Relaxed structures: Imma Zn2SnO4(001) [spinel (100)] on Fm-3m KBr(110)

3 cells of Zn2SnO4(001) on 4 of KBr(110), with [010] along [001]; the film is strained by +5.0% and +3.1% in the plane and −4.8% along its normal. The learned potential PET-MAD placed the film on the substrate, for up to three pairs of terminations. DFT then relaxed up to 6 Å on each side of the interface, with the rest of the substrate held and the rest of the film rigid, and the same atoms of each slab alone.

The interface (32 Br, 32 K, 144 O, 36 Sn and 72 Zn atoms), relaxed in r2SCAN+rVV10:
316
Lattice="0 6.5452 0 -18.5127 0 0 0 0 56" pbc="T T F"
Br -16.187 6.542 7.244
Br -11.559 6.542 7.244
Br -6.93 6.542 7.244
Br -2.302 6.542 7.244
K -16.205 3.267 7.307
K -11.577 3.267 7.307
K -6.949 3.267 7.307
K -2.32 3.267 7.307
K -18.507 0 9.479
K -13.879 0 9.479
K -9.251 0 9.479
K -4.623 0 9.479
Br -13.887 3.275 9.514
Br -9.259 3.275 9.514
Br -4.631 3.275 9.514
Br -0.003 3.275 9.514
Br -16.199 0 11.841
Br -11.57 0 11.841
Br -6.942 0 11.841
Br -2.314 0 11.841
K -16.199 3.273 11.841
K -11.57 3.273 11.841
K -6.942 3.273 11.841
K -2.314 3.273 11.841
K -13.884 0 14.155
K -9.256 0 14.155
K -4.628 0 14.155
K 0 0 14.155
Br -13.884 3.273 14.155
Br -9.256 3.273 14.155
Br -4.628 3.273 14.155
Br 0 3.273 14.155
Br -16.199 0 16.469
Br -11.57 0 16.469
Br -6.942 0 16.469
Br -2.314 0 16.469
K -16.199 3.273 16.469
K -11.57 3.273 16.469
K -6.942 3.273 16.469
K -2.314 3.273 16.469
K -13.884 0 18.783
K -9.256 0 18.783
K -4.628 0 18.783
K 0 0 18.783
Br -13.884 3.273 18.783
Br -9.256 3.273 18.783
Br -4.628 3.273 18.783
Br 0 3.273 18.783
K -11.593 3.309 20.969
Br -11.572 0.033 21.062
K -2.336 3.242 21.063
Br -16.197 0.003 21.161
K -16.003 3.282 21.169
K -7.184 3.271 21.201
Br -6.938 6.54 21.166
Br -2.303 6.512 21.172
Br -18.44 3.196 23.179
Br -4.756 3.228 23.223
K -9.255 0.078 23.439
K -13.88 0.166 23.45
Br -13.514 3.322 23.448
K -4.615 0.013 23.519
Br -9.761 3.257 23.469
K -18.477 6.51 23.548
Zn -11.658 3.046 25.284
Zn -18.001 3.015 25.581
Zn -5.338 3.019 25.6
O -2.472 1.035 25.996
O -14.762 1.058 25.962
O -8.617 1.147 25.967
O -2.524 4.635 26.036
O -17.869 1.186 26.091
O -11.65 1.244 26.056
O -5.521 1.185 26.104
O -14.927 4.707 26.08
O -11.768 4.835 26.116
O -8.657 4.811 26.09
O -17.975 4.851 26.133
O -5.539 4.85 26.147
Zn -16.16 6.234 26.207
Zn -7.32 6.235 26.217
Zn -13.523 6.055 26.288
Zn -3.788 6.13 26.32
Zn -1.22 6.079 26.294
Zn -9.999 6.266 26.266
Zn -14.795 2.88 26.739
Zn -8.661 2.964 26.734
Zn -2.475 2.845 26.816
O -0.75 2.956 28.044
Sn -17.91 1.318 28.146
Sn -11.75 1.359 28.097
O -16.556 2.956 28.064
O -13.112 2.976 28.064
O -10.364 2.985 28.076
O -6.931 2.973 28.07
O -4.221 2.963 28.051
Sn -5.582 1.33 28.155
Sn -17.877 4.609 28.181
Sn -11.718 4.604 28.156
Sn -5.602 4.616 28.193
O -16.543 6.248 28.227
O -13.096 6.247 28.232
O -10.386 6.262 28.238
O -6.937 6.256 28.235
O -4.213 6.238 28.277
O -0.761 6.23 28.251
Zn -14.81 6.237 29.307
Zn -8.673 6.24 29.303
Zn -2.482 6.236 29.338
O -11.748 1.474 30.131
O -17.919 1.472 30.159
O -14.832 1.466 30.232
O -8.655 1.468 30.234
O -5.57 1.479 30.168
O -2.485 1.474 30.231
Zn -16.35 2.951 30.175
Zn -13.282 2.962 30.17
Zn -10.203 2.952 30.174
Zn -7.139 2.958 30.178
Zn -4.031 2.962 30.183
Zn -0.942 2.961 30.18
O -17.912 4.453 30.18
O -14.833 4.466 30.233
O -11.743 4.464 30.167
O -8.654 4.47 30.233
O -5.572 4.454 30.19
O -2.484 4.457 30.233
Zn -17.913 6.243 31.116
Zn -11.742 6.243 31.116
Zn -5.571 6.243 31.116
Sn -14.828 1.334 32.245
Sn -8.657 1.334 32.245
Sn -2.486 1.334 32.245
Sn -14.828 4.606 32.245
Sn -8.657 4.606 32.245
Sn -2.486 4.606 32.245
O -16.21 6.242 32.226
O -13.446 6.243 32.221
O -10.04 6.242 32.226
O -7.275 6.243 32.221
O -3.869 6.242 32.226
O -1.104 6.243 32.221
O -16.21 2.969 32.265
O -13.447 2.971 32.266
O -10.039 2.969 32.265
O -7.276 2.971 32.266
O -3.868 2.969 32.265
O -1.105 2.971 32.266
Zn -17.913 2.97 33.373
Zn -11.742 2.97 33.373
Zn -5.572 2.97 33.373
O -14.827 1.205 34.26
O -8.656 1.205 34.26
O -2.485 1.205 34.26
O -14.828 4.735 34.26
O -8.657 4.735 34.26
O -2.486 4.735 34.26
Zn -16.372 6.243 34.306
Zn -13.286 6.243 34.306
Zn -10.201 6.243 34.306
Zn -7.115 6.243 34.306
Zn -4.03 6.243 34.306
Zn -0.944 6.243 34.306
O -17.914 1.205 34.353
O -11.743 1.205 34.353
O -5.572 1.205 34.353
O -17.914 4.735 34.352
O -11.743 4.735 34.352
O -5.572 4.735 34.352
Zn -14.827 2.97 35.238
Zn -8.657 2.97 35.238
Zn -2.486 2.97 35.238
O -16.532 2.971 36.344
O -13.125 2.97 36.349
O -10.361 2.971 36.344
O -6.954 2.97 36.349
O -4.19 2.971 36.344
O -0.783 2.97 36.349
Sn -17.913 1.334 36.368
Sn -11.742 1.334 36.368
Sn -5.571 1.334 36.368
Sn -17.913 4.606 36.367
Sn -11.742 4.606 36.367
Sn -5.571 4.606 36.367
O -16.532 6.244 36.388
O -13.124 6.242 36.388
O -10.361 6.244 36.388
O -6.953 6.242 36.388
O -4.19 6.244 36.388
O -0.782 6.242 36.388
Zn -14.828 6.243 37.496
Zn -8.657 6.243 37.496
Zn -2.486 6.243 37.496
O -17.914 1.463 38.383
O -11.743 1.463 38.383
O -5.572 1.463 38.383
Zn -16.372 2.971 38.429
Zn -13.286 2.97 38.429
Zn -10.201 2.971 38.429
Zn -7.115 2.97 38.429
Zn -4.03 2.971 38.429
Zn -0.945 2.97 38.429
O -17.913 4.478 38.383
O -11.742 4.478 38.383
O -5.571 4.478 38.383
O -14.829 1.463 38.475
O -8.658 1.463 38.475
O -2.487 1.463 38.475
O -14.829 4.478 38.475
O -8.658 4.478 38.475
O -2.487 4.478 38.475
Zn -17.913 6.243 39.361
Zn -11.742 6.243 39.361
Zn -5.571 6.243 39.361
Sn -14.828 1.334 40.49
Sn -8.657 1.334 40.49
Sn -2.486 1.334 40.49
O -16.21 2.969 40.51
O -13.447 2.971 40.511
O -10.039 2.969 40.51
O -7.276 2.971 40.511
O -3.868 2.969 40.51
O -1.105 2.971 40.511
Sn -14.828 4.606 40.491
Sn -8.657 4.606 40.491
Sn -2.486 4.606 40.491
O -16.21 6.242 40.471
O -13.446 6.243 40.467
O -10.04 6.242 40.471
O -7.275 6.243 40.467
O -3.869 6.242 40.471
O -1.104 6.243 40.467
Zn -17.913 2.97 41.619
Zn -11.742 2.97 41.619
Zn -5.572 2.97 41.619
O -14.827 1.205 42.505
O -8.656 1.205 42.505
O -2.485 1.205 42.505
O -14.828 4.735 42.506
O -8.657 4.735 42.506
O -2.486 4.735 42.506
O -17.914 1.205 42.598
O -11.743 1.205 42.598
O -5.572 1.205 42.598
O -17.914 4.735 42.598
O -11.743 4.735 42.598
O -5.572 4.735 42.598
Zn -16.372 6.243 42.552
Zn -13.286 6.243 42.551
Zn -10.201 6.243 42.552
Zn -7.115 6.243 42.551
Zn -4.03 6.243 42.552
Zn -0.944 6.243 42.551
Zn -14.827 2.97 43.484
Zn -8.657 2.97 43.484
Zn -2.486 2.97 43.484
Sn -17.913 1.333 44.614
Sn -11.742 1.333 44.614
Sn -5.571 1.333 44.614
O -16.542 2.969 44.592
O -13.114 2.969 44.592
O -10.371 2.969 44.592
O -6.943 2.969 44.592
O -4.201 2.969 44.592
O -0.772 2.969 44.592
Sn -17.913 4.606 44.614
Sn -11.742 4.606 44.614
Sn -5.571 4.606 44.614
O -16.546 6.242 44.606
O -13.111 6.241 44.606
O -10.375 6.242 44.606
O -6.941 6.241 44.606
O -4.204 6.242 44.606
O -0.77 6.241 44.606
Zn -14.828 6.241 45.649
Zn -8.658 6.241 45.649
Zn -2.487 6.241 45.649
O -17.918 1.444 46.639
O -11.747 1.444 46.639
O -5.576 1.444 46.639
O -14.833 1.455 46.577
O -8.662 1.455 46.577
O -2.491 1.455 46.577
O -17.917 4.493 46.639
O -14.833 4.485 46.579
O -11.746 4.493 46.639
O -8.662 4.485 46.579
O -5.575 4.493 46.639
O -2.491 4.485 46.579
Zn -16.417 2.969 46.69
Zn -13.255 2.969 46.682
Zn -10.246 2.969 46.69
Zn -7.084 2.969 46.682
Zn -4.075 2.969 46.69
Zn -0.913 2.969 46.682
Zn -17.914 6.24 47.685
Zn -11.743 6.24 47.685
Zn -5.572 6.24 47.685
Sn -14.829 1.321 48.569
Sn -8.658 1.321 48.569
Sn -2.487 1.321 48.569
Sn -14.829 4.618 48.571
Sn -8.658 4.618 48.571
Sn -2.487 4.618 48.571
O -16.122 2.968 48.73
O -13.539 2.969 48.726
O -9.951 2.968 48.73
O -7.368 2.969 48.726
O -3.78 2.968 48.73
O -1.197 2.969 48.726
O -16.154 6.241 48.748
O -13.506 6.242 48.746
O -9.983 6.241 48.748
O -7.335 6.242 48.746
O -3.812 6.241 48.748
O -1.164 6.242 48.746

The strained slab of Imma Zn2SnO4(001) [spinel (100)] alone (144 O, 36 Sn and 72 Zn atoms), relaxed in r2SCAN+rVV10:
252
Lattice="0 6.5452 0 -18.5127 0 0 0 0 38.4" pbc="T T F"
O -8.7 2.466 7.51
O -8.71 5.749 7.546
O -2.631 2.229 7.628
O -14.274 1.92 7.678
Zn -12.597 2.823 7.683
O -2.819 5.515 7.654
Zn -9.674 0.808 7.817
Zn -9.649 4.079 7.836
Zn -3.703 0.631 7.922
O -14.997 5.108 7.926
Zn -16.691 5.911 7.933
Zn -0.838 2.715 8.025
Zn -6.945 2.849 8.03
O -11.571 4.404 8.002
Zn -6.924 6.101 7.971
O -18.128 0.891 8.084
O -5.672 1.143 8.092
O -11.545 1.203 8.096
O -18.255 4.505 8.12
O -5.723 4.45 8.108
Zn -1.093 6.027 8.13
Zn -13.897 0.122 8.184
Zn -3.601 3.813 8.15
Zn -14.932 3.32 8.882
O -16.525 2.926 10.032
O -4.216 3.036 10.039
O -13.137 3.061 10.03
O -13.138 6.301 10.03
Sn -17.866 1.206 10.136
Sn -11.658 1.345 10.128
O -0.684 2.816 10.073
O -6.88 2.926 10.113
Sn -11.715 4.663 10.053
O -16.556 6.141 10.097
O -6.944 6.234 10.127
O -4.188 6.282 10.116
Sn -5.551 1.316 10.181
O -10.419 3.019 10.163
Sn -17.95 4.51 10.175
Sn -5.584 4.631 10.178
O -0.807 6.151 10.2
O -10.35 6.259 10.162
Zn -8.678 6.239 11.243
Zn -14.782 6.227 11.259
Zn -2.524 6.226 11.27
O -17.878 1.427 12.131
O -11.793 1.47 12.136
Zn -13.258 3.001 12.128
Zn -10.2 3.021 12.145
Zn -4.005 2.986 12.143
O -11.798 4.539 12.095
O -14.841 1.448 12.195
O -8.652 1.456 12.213
O -5.537 1.473 12.175
O -2.479 1.456 12.206
Zn -16.342 2.94 12.16
Zn -0.959 2.905 12.162
Zn -7.159 2.953 12.15
O -17.915 4.419 12.167
O -14.848 4.473 12.198
O -8.641 4.481 12.213
O -5.559 4.485 12.171
O -2.477 4.455 12.206
Zn -17.915 6.243 13.091
Zn -11.744 6.243 13.091
Zn -5.573 6.243 13.091
Sn -14.829 1.334 14.22
Sn -8.658 1.334 14.22
Sn -2.487 1.334 14.22
O -16.211 2.97 14.24
O -13.448 2.972 14.241
O -10.04 2.97 14.24
O -7.277 2.972 14.241
O -3.869 2.97 14.24
O -1.106 2.972 14.241
Sn -14.829 4.607 14.22
Sn -8.658 4.607 14.22
Sn -2.487 4.607 14.22
O -16.212 6.243 14.201
O -13.448 6.244 14.196
O -10.041 6.243 14.201
O -7.277 6.244 14.196
O -3.87 6.243 14.201
O -1.106 6.244 14.196
Zn -17.915 2.971 15.348
Zn -11.744 2.971 15.348
Zn -5.573 2.971 15.348
O -14.829 1.206 16.235
O -8.658 1.206 16.235
O -2.487 1.206 16.235
O -14.83 4.736 16.235
O -8.659 4.736 16.235
O -2.488 4.736 16.235
O -17.916 1.206 16.328
O -11.745 1.206 16.328
O -5.574 1.206 16.328
O -17.916 4.736 16.328
O -11.745 4.736 16.328
O -5.574 4.736 16.328
Zn -16.373 6.243 16.281
Zn -13.288 6.244 16.281
Zn -10.202 6.243 16.281
Zn -7.117 6.244 16.281
Zn -4.032 6.243 16.281
Zn -0.946 6.244 16.281
Zn -14.829 2.971 17.213
Zn -8.658 2.971 17.213
Zn -2.487 2.971 17.213
Sn -17.915 1.334 18.343
Sn -11.744 1.334 18.343
Sn -5.573 1.334 18.343
O -16.533 2.971 18.319
O -13.126 2.97 18.324
O -10.362 2.971 18.319
O -6.956 2.97 18.324
O -4.191 2.971 18.319
O -0.785 2.97 18.324
Sn -17.915 4.607 18.343
Sn -11.744 4.607 18.343
Sn -5.573 4.607 18.343
O -16.534 6.244 18.363
O -13.126 6.243 18.363
O -10.363 6.244 18.363
O -6.955 6.243 18.363
O -4.192 6.244 18.363
O -0.784 6.243 18.363
Zn -14.829 6.244 19.471
Zn -8.659 6.244 19.471
Zn -2.488 6.244 19.471
O -17.915 1.463 20.358
O -11.744 1.463 20.358
O -5.573 1.463 20.358
Zn -16.373 2.971 20.404
Zn -13.288 2.971 20.404
Zn -10.202 2.971 20.404
Zn -7.117 2.971 20.404
Zn -4.031 2.971 20.404
Zn -0.946 2.971 20.404
O -17.914 4.478 20.358
O -11.743 4.478 20.358
O -5.572 4.478 20.358
O -14.83 1.463 20.45
O -8.659 1.463 20.45
O -2.488 1.463 20.45
O -14.83 4.478 20.45
O -8.659 4.478 20.45
O -2.488 4.478 20.45
Zn -17.915 6.243 21.336
Zn -11.744 6.243 21.336
Zn -5.573 6.243 21.336
O -16.212 6.243 22.446
O -13.448 6.244 22.442
O -10.041 6.243 22.446
O -7.277 6.244 22.442
O -3.87 6.243 22.446
O -1.106 6.244 22.442
Sn -14.829 1.334 22.465
Sn -8.658 1.334 22.465
Sn -2.487 1.334 22.465
O -16.211 2.97 22.485
O -13.448 2.972 22.486
O -10.04 2.97 22.485
O -7.277 2.972 22.486
O -3.869 2.97 22.485
O -1.106 2.972 22.486
Sn -14.829 4.607 22.466
Sn -8.658 4.607 22.466
Sn -2.487 4.607 22.466
Zn -17.915 2.971 23.594
Zn -11.744 2.971 23.594
Zn -5.573 2.971 23.594
O -14.829 1.206 24.48
O -8.658 1.206 24.48
O -2.487 1.206 24.48
O -14.83 4.736 24.481
O -8.659 4.736 24.481
O -2.488 4.736 24.481
Zn -16.373 6.243 24.527
Zn -13.288 6.244 24.526
Zn -10.202 6.243 24.527
Zn -7.117 6.244 24.526
Zn -4.032 6.243 24.527
Zn -0.946 6.244 24.526
O -17.916 1.206 24.573
O -11.745 1.206 24.573
O -5.574 1.206 24.573
O -17.916 4.736 24.573
O -11.745 4.736 24.573
O -5.574 4.736 24.573
Zn -14.829 2.971 25.459
Zn -8.658 2.971 25.459
Zn -2.487 2.971 25.459
Sn -17.914 1.333 26.589
Sn -11.743 1.333 26.589
Sn -5.573 1.333 26.589
O -16.544 2.97 26.567
O -13.116 2.97 26.567
O -10.373 2.97 26.567
O -6.945 2.97 26.567
O -4.202 2.97 26.567
O -0.774 2.97 26.567
Sn -17.914 4.606 26.589
Sn -11.743 4.606 26.589
Sn -5.572 4.606 26.589
O -16.547 6.243 26.581
O -13.113 6.242 26.581
O -10.376 6.243 26.581
O -6.942 6.242 26.581
O -4.205 6.243 26.581
O -0.771 6.242 26.581
Zn -14.83 6.242 27.624
Zn -8.659 6.242 27.624
Zn -2.488 6.242 27.624
O -17.919 1.444 28.614
O -11.749 1.444 28.614
O -5.578 1.444 28.614
O -14.834 1.456 28.552
O -8.663 1.456 28.552
O -2.493 1.456 28.552
O -17.918 4.493 28.614
O -14.834 4.485 28.554
O -11.747 4.493 28.614
O -8.663 4.485 28.554
O -5.576 4.493 28.614
O -2.492 4.485 28.554
Zn -16.418 2.97 28.665
Zn -13.256 2.97 28.657
Zn -10.247 2.97 28.665
Zn -7.086 2.97 28.657
Zn -4.077 2.97 28.665
Zn -0.915 2.97 28.657
Zn -17.915 6.24 29.66
Zn -11.744 6.24 29.66
Zn -5.573 6.24 29.66
Sn -14.831 1.321 30.544
Sn -8.66 1.321 30.544
Sn -2.489 1.321 30.544
Sn -14.831 4.618 30.546
Sn -8.66 4.618 30.546
Sn -2.489 4.618 30.546
O -16.123 2.969 30.705
O -13.54 2.97 30.701
O -9.952 2.969 30.705
O -7.369 2.97 30.701
O -3.781 2.969 30.705
O -1.198 2.97 30.701
O -16.156 6.242 30.723
O -13.507 6.242 30.721
O -9.985 6.242 30.723
O -7.336 6.242 30.721
O -3.814 6.242 30.723
O -1.165 6.242 30.721

The interface (32 Br, 32 K, 144 O, 36 Sn and 72 Zn atoms), relaxed in r2SCAN+rVV10:
316
Lattice="0 6.5452 0 -18.5127 0 0 0 0 56" pbc="T T F"
Br -16.187 6.542 7.14
Br -11.559 6.542 7.14
Br -6.93 6.542 7.14
Br -2.302 6.542 7.14
K -16.205 3.267 7.204
K -11.577 3.267 7.204
K -6.949 3.267 7.204
K -2.32 3.267 7.204
K -18.507 0 9.376
K -13.879 0 9.376
K -9.251 0 9.376
K -4.623 0 9.376
Br -13.887 3.275 9.411
Br -9.259 3.275 9.411
Br -4.631 3.275 9.411
Br -0.003 3.275 9.411
Br -16.199 0 11.737
Br -11.57 0 11.737
Br -6.942 0 11.737
Br -2.314 0 11.737
K -16.199 3.273 11.737
K -11.57 3.273 11.737
K -6.942 3.273 11.737
K -2.314 3.273 11.737
K -13.884 0 14.052
K -9.256 0 14.052
K -4.628 0 14.052
K 0 0 14.052
Br -13.884 3.273 14.052
Br -9.256 3.273 14.052
Br -4.628 3.273 14.052
Br 0 3.273 14.052
Br -16.199 0 16.366
Br -11.57 0 16.366
Br -6.942 0 16.366
Br -2.314 0 16.366
K -16.199 3.273 16.366
K -11.57 3.273 16.366
K -6.942 3.273 16.366
K -2.314 3.273 16.366
K -13.884 0 18.68
K -9.256 0 18.68
K -4.628 0 18.68
K 0 0 18.68
Br -13.884 3.273 18.68
Br -9.256 3.273 18.68
Br -4.628 3.273 18.68
Br 0 3.273 18.68
K -16.023 3.208 20.985
K -11.757 3.209 20.987
K -7.205 3.294 21.006
K -2.067 3.291 21.002
Br -16.241 6.497 21.009
Br -11.53 6.498 21.011
Br -7.006 0.024 21.059
Br -2.267 0.021 21.062
K -4.641 0.058 22.932
Br -4.646 3.38 23.122
Br -13.895 3.077 23.288
Br -18.072 3.517 23.353
Br -9.728 3.506 23.363
K -13.92 6.244 23.753
K -8.019 6.38 24.26
K -1.321 6.376 24.274
O -6.021 1.877 25.844
O -3.317 1.875 25.846
Sn -17.067 3.533 25.843
Sn -10.78 3.533 25.843
Sn -4.668 3.555 25.845
O -15.74 5.21 25.832
O -12.107 5.208 25.831
O -5.963 5.269 25.799
O -3.375 5.271 25.801
O -15.709 1.887 25.891
O -12.14 1.887 25.894
O -18.391 1.808 25.971
O -9.459 1.808 25.977
O -18.331 5.263 25.992
O -9.518 5.264 25.993
Sn -16.982 0.302 26.163
Sn -10.867 0.301 26.165
Sn -4.67 0.338 26.185
Zn -13.924 1.915 26.915
Zn -7.768 1.894 27.048
Zn -1.569 1.895 27.048
O -17.012 3.627 27.89
O -10.84 3.627 27.89
O -4.67 3.662 27.861
Zn -15.428 5.09 27.9
Zn -12.425 5.089 27.897
Zn -6.264 5.119 27.918
Zn -3.077 5.12 27.92
O -13.926 0.132 27.957
O -7.708 0.127 27.997
O -1.63 0.127 27.997
O -13.926 3.629 27.977
O -7.733 3.642 27.994
O -1.607 3.642 27.994
Zn -9.334 5.12 27.992
Zn -0.006 5.12 27.99
O -16.978 0.123 28.134
O -10.875 0.122 28.136
O -4.67 0.139 28.126
Zn -10.853 1.936 28.95
Zn -16.998 1.935 28.95
Zn -4.67 1.963 28.98
Sn -13.925 0.244 29.984
Sn -7.742 0.248 30.007
Sn -1.596 0.248 30.007
O -15.292 1.897 30.008
O -12.56 1.897 30.007
O -9.111 1.895 29.996
O -6.375 1.905 30.006
O -2.964 1.905 30.007
O -0.228 1.896 29.995
Sn -13.926 3.523 30.011
Sn -7.75 3.526 30.02
Sn -1.589 3.526 30.019
O -15.3 5.144 30.015
O -12.553 5.143 30.015
O -6.374 5.147 30.026
O -2.965 5.147 30.026
O -9.12 5.152 30.033
O -0.218 5.153 30.033
Zn -17.011 5.16 31.132
Zn -10.84 5.16 31.132
Zn -4.669 5.16 31.132
O -13.926 0.38 32.019
O -7.755 0.38 32.019
O -1.584 0.38 32.019
O -13.925 3.395 32.018
O -7.754 3.395 32.018
O -1.583 3.395 32.018
O -17.012 0.38 32.111
O -10.841 0.38 32.111
O -4.67 0.38 32.111
Zn -15.47 1.887 32.065
Zn -12.384 1.888 32.065
Zn -9.299 1.887 32.065
Zn -6.213 1.888 32.065
Zn -3.128 1.887 32.065
Zn -0.042 1.888 32.065
O -17.012 3.395 32.111
O -10.841 3.395 32.111
O -4.67 3.395 32.111
Zn -13.925 5.16 32.997
Zn -7.754 5.16 32.997
Zn -1.583 5.16 32.997
Sn -17.011 0.251 34.126
Sn -10.84 0.251 34.126
Sn -4.669 0.251 34.126
O -18.393 1.887 34.146
O -15.63 1.888 34.147
O -12.222 1.887 34.146
O -9.459 1.888 34.147
O -6.051 1.887 34.146
O -3.288 1.888 34.147
Sn -17.011 3.524 34.127
Sn -10.84 3.524 34.127
Sn -4.669 3.524 34.127
O -18.394 5.159 34.107
O -15.629 5.161 34.102
O -12.223 5.159 34.107
O -9.458 5.161 34.102
O -6.052 5.159 34.107
O -3.288 5.161 34.102
Zn -13.926 1.888 35.254
Zn -7.755 1.888 35.254
Zn -1.584 1.888 35.254
O -17.01 0.122 36.141
O -10.839 0.122 36.141
O -4.668 0.122 36.141
O -17.011 3.653 36.142
O -10.84 3.653 36.142
O -4.67 3.653 36.142
O -13.927 0.122 36.234
O -7.756 0.122 36.234
O -1.585 0.122 36.234
O -13.926 3.653 36.234
O -7.755 3.653 36.234
O -1.585 3.653 36.234
Zn -15.47 5.161 36.187
Zn -12.384 5.16 36.187
Zn -9.299 5.161 36.187
Zn -6.213 5.16 36.187
Zn -3.128 5.161 36.187
Zn -0.042 5.16 36.187
Zn -17.011 1.887 37.12
Zn -10.84 1.887 37.12
Zn -4.669 1.887 37.12
Sn -13.925 0.251 38.249
Sn -7.754 0.251 38.249
Sn -1.583 0.251 38.249
O -15.308 1.887 38.23
O -12.544 1.888 38.225
O -9.137 1.887 38.23
O -6.373 1.888 38.225
O -2.966 1.887 38.23
O -0.202 1.888 38.225
Sn -13.925 3.524 38.249
Sn -7.754 3.524 38.249
Sn -1.583 3.524 38.249
O -15.307 5.159 38.269
O -12.544 5.161 38.27
O -9.136 5.159 38.269
O -6.373 5.161 38.27
O -2.966 5.159 38.269
O -0.203 5.161 38.27
Zn -17.011 5.16 39.377
Zn -10.84 5.16 39.377
Zn -4.669 5.16 39.377
O -13.926 0.38 40.264
O -7.755 0.38 40.264
O -1.584 0.38 40.264
Zn -15.47 1.887 40.31
Zn -12.384 1.888 40.31
Zn -9.299 1.887 40.31
Zn -6.213 1.888 40.31
Zn -3.128 1.887 40.31
Zn -0.042 1.888 40.31
O -13.925 3.395 40.264
O -7.754 3.395 40.264
O -1.583 3.395 40.264
O -17.012 0.38 40.356
O -10.841 0.38 40.356
O -4.67 0.38 40.356
O -17.012 3.395 40.356
O -10.841 3.395 40.356
O -4.67 3.395 40.356
Zn -13.925 5.16 41.242
Zn -7.754 5.16 41.242
Zn -1.583 5.16 41.242
O -15.629 5.161 42.348
O -9.458 5.161 42.348
O -3.288 5.161 42.348
Sn -17.011 0.251 42.371
Sn -10.84 0.251 42.371
Sn -4.669 0.251 42.371
O -18.393 1.887 42.391
O -15.63 1.888 42.392
O -12.222 1.887 42.391
O -9.459 1.888 42.392
O -6.051 1.887 42.391
O -3.288 1.888 42.392
Sn -17.011 3.524 42.372
Sn -10.84 3.524 42.372
Sn -4.669 3.524 42.372
O -18.394 5.159 42.353
O -12.223 5.159 42.353
O -6.052 5.159 42.353
Zn -13.926 1.888 43.5
Zn -7.755 1.888 43.5
Zn -1.584 1.888 43.5
O -17.01 0.122 44.387
O -13.927 0.11 44.429
O -10.839 0.122 44.387
O -7.756 0.11 44.429
O -4.668 0.122 44.387
O -1.585 0.11 44.429
O -17.011 3.653 44.387
O -13.927 3.666 44.429
O -10.84 3.653 44.387
O -7.756 3.666 44.429
O -4.67 3.653 44.387
O -1.585 3.666 44.429
Zn -15.47 5.161 44.433
Zn -12.384 5.16 44.433
Zn -9.299 5.161 44.433
Zn -6.213 5.16 44.433
Zn -3.128 5.161 44.433
Zn -0.042 5.16 44.433
Zn -17.011 1.887 45.343
Zn -10.84 1.887 45.343
Zn -4.669 1.887 45.343
Sn -13.926 0.277 46.439
Sn -7.755 0.277 46.439
Sn -1.584 0.277 46.439
O -15.286 1.886 46.403
O -12.567 1.887 46.401
O -9.116 1.886 46.403
O -6.396 1.887 46.401
O -2.945 1.886 46.403
O -0.225 1.887 46.401
Sn -13.926 3.496 46.44
Sn -7.755 3.496 46.44
Sn -1.584 3.496 46.44
O -15.265 5.159 46.545
O -12.587 5.16 46.542
O -9.095 5.159 46.545
O -6.416 5.16 46.542
O -2.924 5.159 46.545
O -0.246 5.16 46.542
Zn -17.014 5.159 47.82
Zn -10.843 5.159 47.82
Zn -4.672 5.159 47.82
O -17.018 0.415 48.524
O -13.931 0.434 48.514
O -10.847 0.415 48.524
O -7.76 0.434 48.514
O -4.676 0.415 48.524
O -1.589 0.434 48.514
Zn -18.335 1.887 48.469
Zn -15.699 1.886 48.464
Zn -12.164 1.887 48.469
Zn -9.528 1.886 48.464
Zn -5.993 1.887 48.469
Zn -3.357 1.886 48.464
O -13.93 3.34 48.515
O -7.759 3.34 48.515
O -1.588 3.34 48.515
O -17.015 3.356 48.521
O -10.845 3.356 48.521
O -4.674 3.356 48.521
Zn -13.936 5.16 48.845
Zn -7.765 5.16 48.845
Zn -1.594 5.16 48.845
